Relaxed structures from a DFT study of interstitial O near the interface of amorphous HfO2 on amorphous InGaZn4O7

They can include metastable forms and reference structures, such as a clean host or a free molecule. Learned potentials proposed many of the starting structures, and made any amorphous part.

A periodic cell (Ga22Hf80In22O315Zn88, charge +1, net moment 1 μB), relaxed in HSE06:
527
Lattice="11 11 0 -11 11 0 0 0 26.5684" pbc="T T T"
O -6.613 8.612 0.128
O 4.393 8.609 0.12
O -0.048 7.109 0.537
O -0.053 18.109 0.545
O 2.951 6.474 0.649
O 2.94 17.48 0.655
In 1.483 2.506 0.844
In 1.488 13.506 0.835
O -4.223 8.963 0.906
O 6.784 8.961 0.899
O -1.278 9.495 0.873
O -1.277 20.492 0.875
Zn 0.169 21.781 1.046
Zn -3.651 7.1 1.096
Zn 0.169 10.782 1.053
Zn -3.653 18.094 1.1
O -4.822 5.543 1.305
O -4.824 16.537 1.312
Zn -8.143 8.37 1.43
Zn 2.865 8.368 1.421
Zn -5.08 12.782 1.402
Zn 5.93 12.779 1.395
O 1.299 4.466 1.464
O -9.133 9.967 1.509
O 1.865 9.96 1.51
O -5.833 10.973 1.508
O 5.174 10.971 1.503
O 1.293 15.462 1.451
In -3.008 10.503 1.556
In 7.996 10.5 1.559
Zn 4.434 17.038 1.946
O -0.111 1.574 2.016
Zn 4.429 6.029 1.953
O -0.113 12.578 2.018
Zn 3.335 11.063 2.149
Zn -0.805 7.926 2.167
Zn -7.669 11.07 2.158
Zn -0.822 18.918 2.172
O -3.161 12.419 2.289
O 7.843 12.418 2.289
Zn -5.459 9.157 2.492
Zn 5.55 9.156 2.485
O -8.355 12.874 2.467
O 2.649 12.868 2.453
O -2.068 4.114 2.65
O -5.572 14.211 2.584
O 5.45 14.203 2.586
Ga -1.673 2.352 2.746
Zn -4.049 4.364 2.668
O -2.088 15.111 2.683
Zn -4.066 15.363 2.693
O -2.542 7.232 2.764
Ga -1.678 13.351 2.759
O -2.557 18.23 2.778
O -6.759 7.813 2.86
O 4.251 7.814 2.854
Zn 1.507 5.175 3.202
Zn 1.504 16.172 3.185
O 3.482 5.43 3.615
O 0.148 6.512 3.647
O -3.933 9.947 3.565
O 7.066 9.947 3.563
O 3.485 16.413 3.583
Zn 1.008 1.853 3.713
Zn 1.012 12.845 3.707
In -7.237 14.212 3.722
In 3.768 14.209 3.701
O 0.137 17.496 3.654
O -0.716 9.173 3.915
O -0.729 20.164 3.913
O -6.985 10.589 4.01
O 4.012 10.581 4.001
In -1.907 5.686 4.089
In -1.933 16.691 4.114
O 1.76 3.531 4.43
Zn -2.764 8.638 4.365
Zn 8.224 8.643 4.389
Zn -5.186 11.239 4.381
Zn 5.807 11.233 4.378
O 1.761 14.525 4.415
O -1.017 1.88 4.488
O -1.015 12.881 4.499
O -3.854 4.868 4.588
Ga 3.669 7.074 4.566
O 2.221 8.349 4.601
O -3.888 15.883 4.615
Ga 3.634 18.053 4.564
O 2.204 19.364 4.572
Zn -0.845 10.944 4.719
Zn 10.153 10.941 4.703
Ga 0.431 7.956 4.763
Ga 0.42 18.948 4.758
O -5.96 13.084 5.039
O 5.038 13.08 5.028
O -9.704 11.31 5.088
O 1.308 11.314 5.098
Ga -8.246 10.041 5.152
Ga 2.764 10.038 5.161
Zn 6.406 14.359 5.448
Zn -4.615 14.377 5.49
O -2.677 7.186 5.639
O -5.927 7.377 5.672
O 5.079 7.402 5.691
O -2.692 18.189 5.666
O -0.914 4.953 5.834
Zn 1.082 4.668 5.913
Zn 1.063 15.682 5.87
O -0.932 15.959 5.854
Zn -4.42 6.152 6.019
Zn -1.401 3.06 6.079
O 8.938 10.444 6.119
O -2.047 10.459 6.146
Zn -1.407 14.062 6.093
Zn -4.45 17.154 6.071
O 2.396 17.099 6.181
O 2.381 6.071 6.311
O -4.955 10.86 6.375
O 6.045 10.87 6.375
Ga 1.217 1.337 6.649
O 0.109 7.943 6.567
Ga 1.228 12.36 6.646
O 0.117 18.935 6.566
Zn -5.597 8.982 6.706
Zn 5.394 9.004 6.735
O -3.207 13.438 6.741
O 7.803 13.431 6.734
Zn -6.3 12.308 6.767
Zn 4.705 12.326 6.765
O 5.443 15.522 6.847
O 0.484 2.974 6.923
O -7.692 9.508 6.867
O 3.347 9.545 6.871
Ga 7.714 11.522 6.941
O 0.499 14.001 6.917
O -5.603 15.534 6.896
Ga -3.289 11.527 6.951
In -1.475 6.565 7.283
Zn 3.786 16.34 7.299
In -1.502 17.563 7.314
Zn -0.798 20.561 7.344
Zn -0.773 9.582 7.368
O -8.117 12.129 7.408
O 2.89 12.165 7.423
Zn 3.732 5.292 7.49
Zn 2.054 18.714 7.47
Zn 1.984 7.617 7.579
O 0.185 0.255 7.725
O 0.208 11.286 7.741
O -3.277 5.517 7.949
O -3.319 16.52 7.995
O 6.375 8.342 8.343
O -4.566 8.381 8.303
Ga 2.695 10.464 8.445
In -4.383 14.662 8.416
In 6.655 14.671 8.39
Ga -8.319 10.459 8.47
O -5.729 13.036 8.497
O 5.286 13.053 8.496
O 3.646 17.966 8.623
Zn 0.669 3.88 8.714
O -0.263 5.584 8.713
Zn 0.733 14.923 8.693
O -0.288 16.572 8.736
O -1.587 19.392 8.736
O -1.559 8.402 8.751
O 1.52 9.076 8.849
O -3.268 11.301 8.763
O 7.719 11.264 8.75
O 2.714 15.197 8.821
O 2.634 4.136 8.904
O 3.514 6.879 8.864
O 1.526 20.055 8.869
Zn -7.65 13.349 9.21
Zn 3.368 13.377 9.201
Ga 0.275 0.914 9.449
Zn 4.663 8.336 9.425
Zn -6.281 8.411 9.402
In -4.13 6.522 9.526
Ga 0.317 11.942 9.465
O 4.242 10.238 9.567
O -6.777 10.274 9.588
Zn -5.241 11.566 9.636
Zn 5.774 11.553 9.596
In -4.227 17.447 9.599
O -0.289 2.583 9.807
In 7.718 9.343 9.788
In -3.236 9.39 9.782
O -8.928 11.771 9.837
O -0.177 13.631 9.824
O 2.118 11.759 9.855
O -5.624 15.9 10.033
O 5.506 15.942 9.988
In 3.537 16.628 10.202
In -0.023 8.957 10.289
In -0.054 19.933 10.257
Ga -0.671 5.934 10.444
O -0.828 10.902 10.394
O 10.134 10.863 10.376
Zn 8.279 12.351 10.427
O -3.611 14.137 10.405
O 7.403 14.122 10.388
In 3.325 5.492 10.454
Zn -2.733 12.374 10.455
Ga -0.712 16.903 10.462
O -4.85 8.022 10.791
O 6.078 7.966 10.836
O -2.514 6.138 10.856
O -2.556 17.117 10.889
O -6.898 13.084 11.04
O 4.128 13.104 11.039
O 0.556 7.138 11.06
O -4.071 10.998 11.1
O 6.91 10.985 11.089
O 0.469 18.141 11.101
Zn 5.606 14.375 11.336
Zn -5.417 14.359 11.364
O -2.027 8.894 11.476
In 3.376 10.864 11.481
In -7.666 10.973 11.53
O -2.079 19.871 11.487
Zn -2.532 4.277 11.588
O 2.308 15.398 11.58
O -0.543 4.562 11.692
Zn -2.578 15.272 11.656
O 3.692 18.068 11.72
Zn -0.211 2.63 11.764
Zn -0.204 13.66 11.774
O -0.575 15.578 11.76
O 1.616 9.786 11.941
O -9.408 9.839 11.957
O 2.312 4.591 12.076
O 3.722 6.881 12.084
Zn 2.023 18.958 12.138
Zn 2.065 7.926 12.183
Zn -1.553 10.646 12.236
Zn 9.435 10.618 12.226
O -1.893 12.63 12.3
O 9.096 12.602 12.28
Ga -5.83 7.951 12.44
Zn -8.231 13.662 12.405
Zn -2.685 7.414 12.514
Ga 5.196 7.902 12.53
Zn 2.849 13.384 12.47
Zn -2.696 18.389 12.544
O -6.277 9.728 12.574
O 4.731 9.676 12.57
O 2.145 15.993 12.734
Zn -4.633 10.798 12.942
Zn 6.369 10.771 12.931
O 1.03 1.845 12.98
O 1.036 12.834 12.973
Zn 0.566 5.44 13.077
O 5.169 15.05 13.149
O -5.853 15.013 13.171
Zn 0.195 16.636 13.266
O 6.556 7.03 13.432
O -4.482 7.056 13.352
O -7.252 11.934 13.448
O 3.806 11.861 13.445
O -2.794 4.104 13.515
Zn 3.483 5.106 13.627
O -2.831 15.116 13.578
Zn 1.043 10.841 13.701
Zn -9.955 10.882 13.697
O 1.378 7.116 13.789
O -4.446 12.623 13.791
O 6.552 12.616 13.803
Ga 8.281 13.282 13.838
O 1.352 18.237 13.794
Zn -4.434 5.127 13.886
O -1.476 6.676 13.88
O -0.805 9.98 13.88
Ga -2.721 13.288 13.876
O -1.445 17.672 13.929
O -0.827 21.021 13.891
Zn -4.519 16.086 13.995
Zn 3.755 15.922 14.139
Zn -0.267 8.123 14.339
O -3.848 9.593 14.281
O 7.125 9.609 14.315
O 2.958 3.19 14.408
O 2.959 14.104 14.351
Zn -0.291 19.21 14.395
O -0.082 4.281 14.64
Zn 4.079 10.197 14.619
Zn -6.931 10.26 14.601
O -6.529 8.163 14.708
Hf -6.188 13.239 14.684
Hf 4.842 13.16 14.743
O -0.16 15.248 14.733
O 4.5 8.196 14.77
O 2.175 9.715 14.903
O -8.823 9.78 14.938
Hf 1.129 2.706 14.989
Hf 1.095 13.692 14.998
O -1.697 12.543 15.205
O 9.276 12.542 15.183
Hf -1.731 5.279 15.35
O 3.084 5.75 15.439
Hf -2.271 10.335 15.375
Hf 8.708 10.355 15.389
Hf 2.542 18.756 15.425
Hf 2.553 7.702 15.451
Hf -4.515 7.869 15.488
Hf -1.778 16.263 15.455
O -3.757 5.917 15.569
Hf 6.479 7.857 15.552
O -10.065 11.886 15.619
O 0.97 11.855 15.58
O 2.964 16.776 15.613
O -3.766 16.904 15.641
O -6.241 11.695 16.019
O -5.91 14.771 16.048
O 5.001 14.799 15.996
O -2.549 8.361 16.107
O 4.759 11.661 16.052
O -2.533 19.35 16.101
O -2.842 3.787 16.212
O 0.622 7.95 16.166
O 0.616 18.978 16.188
O -2.848 14.76 16.267
O -3.487 11.469 16.535
O -0.767 10.007 16.619
O 7.519 11.48 16.576
O -0.784 21.024 16.63
O 1.809 3.325 16.812
O 1.81 14.293 16.797
Hf -9.721 10.302 16.886
Hf 1.292 10.276 16.874
O -5.628 6.558 17.017
O 5.35 6.565 17.036
O -5.154 9.11 16.974
O 5.872 9.093 17.047
Hf 3.364 4.63 17.126
O -1.204 6.045 17.129
O -8.121 8.763 17.215
O 2.877 8.774 17.21
Hf 8.721 13.099 17.213
O -1.203 17.048 17.198
Hf -2.303 13.057 17.256
Hf 3.316 15.637 17.285
Hf -4.429 4.73 17.355
Hf -4.446 15.712 17.41
Hf -0.934 8.051 17.468
Hf -0.934 19.069 17.487
Hf -5.17 11.078 17.666
Hf 5.848 11.055 17.718
O -0.774 3.528 18.033
O -9.079 11.719 18.09
O 1.914 11.706 18.073
O -0.782 14.513 18.072
Hf -6.519 7.932 18.178
Hf 4.444 7.917 18.213
O -0.884 1.053 18.308
O 2.948 6.225 18.31
O -0.86 12.034 18.298
O 7.217 13.843 18.31
O -3.783 13.87 18.357
O 3.001 17.255 18.447
Hf 0.877 2.317 18.519
Hf 0.874 13.302 18.519
O 4.884 15.221 18.508
O -6.15 15.256 18.509
O -3.349 5.78 18.716
O 0.294 9.404 18.651
O 0.281 20.423 18.661
O -3.354 16.804 18.77
O -2.284 8.669 18.915
O -2.284 19.668 18.926
O -6.254 9.872 18.968
O 4.709 9.868 18.991
O -3.503 11.313 18.989
O 7.464 11.253 19.043
O 2.293 3.797 19.217
Hf -1.479 5.092 19.188
O -5.935 12.478 19.208
O 5.077 12.472 19.23
O 2.313 14.821 19.183
Hf -1.487 16.086 19.223
O 0.294 6.872 19.344
O 0.326 17.895 19.384
Hf -1.652 10.6 19.577
Hf 9.349 10.604 19.58
O -5.383 7.431 19.846
O 5.618 7.418 19.845
Hf 1.827 5.673 20.085
Hf -6.844 14.217 20.099
Hf 4.173 14.211 20.125
Hf 1.818 16.682 20.159
Hf -3.359 7.707 20.317
Hf 7.641 7.682 20.308
Hf -3.816 12.976 20.334
Hf 7.187 12.97 20.315
O -2.367 3.612 20.358
Hf 1.049 8.758 20.371
O -2.374 14.626 20.401
Hf 1.039 19.758 20.385
O 0.606 1.993 20.519
O 0.616 12.998 20.518
O 2.748 7.567 20.611
O -8.622 10.301 20.558
O 2.376 10.306 20.572
Hf -6.667 10.958 20.554
Hf 4.335 10.955 20.579
O -0.083 4.672 20.722
O -0.076 15.669 20.738
O -2.03 12.117 20.848
O 2.7 18.561 20.754
O -2.046 6.395 20.916
O 8.96 12.111 20.854
O -2.026 17.399 20.935
O -0.139 10.334 21.056
O -5.13 14.402 21.111
O 5.887 14.401 21.111
O -0.143 21.332 21.065
O 3.549 4.984 21.187
O -7.688 12.652 21.183
O 3.311 12.658 21.186
O 3.539 15.944 21.224
O -2.661 9.512 21.28
O 8.338 9.503 21.298
O -4.861 11.504 21.423
O 6.139 11.512 21.447
Hf -1.012 2.726 21.575
Hf -1.003 13.726 21.582
Hf -6.322 7.386 21.69
Hf 4.676 7.377 21.678
Hf -9.44 11.703 21.835
Hf 1.56 11.705 21.845
O -6.31 9.443 21.904
O 4.697 9.434 21.911
O -0.063 7.978 22.06
O -0.058 18.972 22.076
O -4.306 7.996 22.173
O 6.694 7.975 22.166
O 1.387 5.936 22.304
O 1.377 16.9 22.348
Hf -0.795 5.887 22.451
Hf -0.804 16.892 22.489
O -5.253 5.882 22.634
O 5.725 5.876 22.646
Hf -4.434 10.046 22.735
Hf 6.587 10.03 22.721
O -3.176 13.517 22.666
O 7.847 13.534 22.665
O -0.17 1.158 22.943
Hf -1.129 9.856 22.851
O -0.177 12.142 22.948
Hf -1.128 20.848 22.857
O 1.729 3.261 22.973
O -9.39 9.721 23.002
O 1.609 9.713 23.003
O 1.7 14.219 22.957
Hf -4.477 15.062 22.967
Hf 6.533 15.066 22.971
Hf 2.946 4.685 23.14
O -0.71 3.942 23.189
O -0.726 14.934 23.203
Hf 2.923 15.637 23.17
O -2.733 5.486 23.429
O 3.543 7.259 23.358
O -2.742 16.484 23.431
O 3.569 18.261 23.382
Hf 1.545 18.701 23.443
Hf 1.516 7.701 23.459
O -2.732 10.877 23.559
O 8.273 10.874 23.566
O -6.391 14.48 23.63
O 4.611 14.47 23.627
O -2.174 8.266 23.784
O -8.652 11.988 23.775
O 2.368 11.97 23.773
O -2.171 19.253 23.786
Hf -3.898 7.073 24.097
Hf -3.902 18.069 24.102
O -5.28 11.581 24.223
O 5.723 11.585 24.239
Hf 0.534 2.466 24.487
O -0.053 6.716 24.467
O -4.953 8.885 24.507
O 6.054 8.884 24.5
Hf 0.517 13.455 24.497
O -0.04 17.72 24.475
Hf -3.259 12.502 24.646
Hf 7.753 12.503 24.646
O -0.225 9.663 24.737
O -0.232 20.669 24.744
Hf -6.955 12.88 24.846
Zn -1.867 4.137 24.885
O 2.446 5.672 24.862
Hf 4.059 12.866 24.85
Zn -1.877 15.13 24.901
O 2.456 16.663 24.872
Hf -9.17 10.427 24.988
Hf 1.836 10.424 24.99
O -3.829 14.572 24.959
O 7.171 14.571 24.958
O -1.465 2.099 25.1
O -1.474 13.089 25.11
O -5.41 6.114 25.25
O 5.585 6.115 25.254
O 2.144 8.408 25.272
O 2.142 19.408 25.264
Hf -7.101 7.154 25.474
Hf 3.895 7.156 25.465
O 2.393 2.9 25.591
Hf -1.153 8.089 25.636
O 2.387 13.9 25.569
Hf -1.15 19.089 25.64
O -0.019 4.102 25.731
O -7.344 11.019 25.745
O -0.025 15.101 25.73
O 3.658 11.015 25.758
O -2.81 6.989 25.901
O -2.808 17.984 25.905
O 0.817 0.877 26.043
O 0.818 11.875 26.044
Hf -5.451 10.177 26.062
Hf 5.559 10.176 26.059
O -3.731 11.389 26.312
O 7.278 11.394 26.314
Zn -5.103 15.395 26.257
Zn 5.898 15.396 26.252
Hf 1.086 5.629 26.401
O -5.895 13.593 26.362
O 5.096 13.6 26.37
Hf 1.081 16.635 26.395
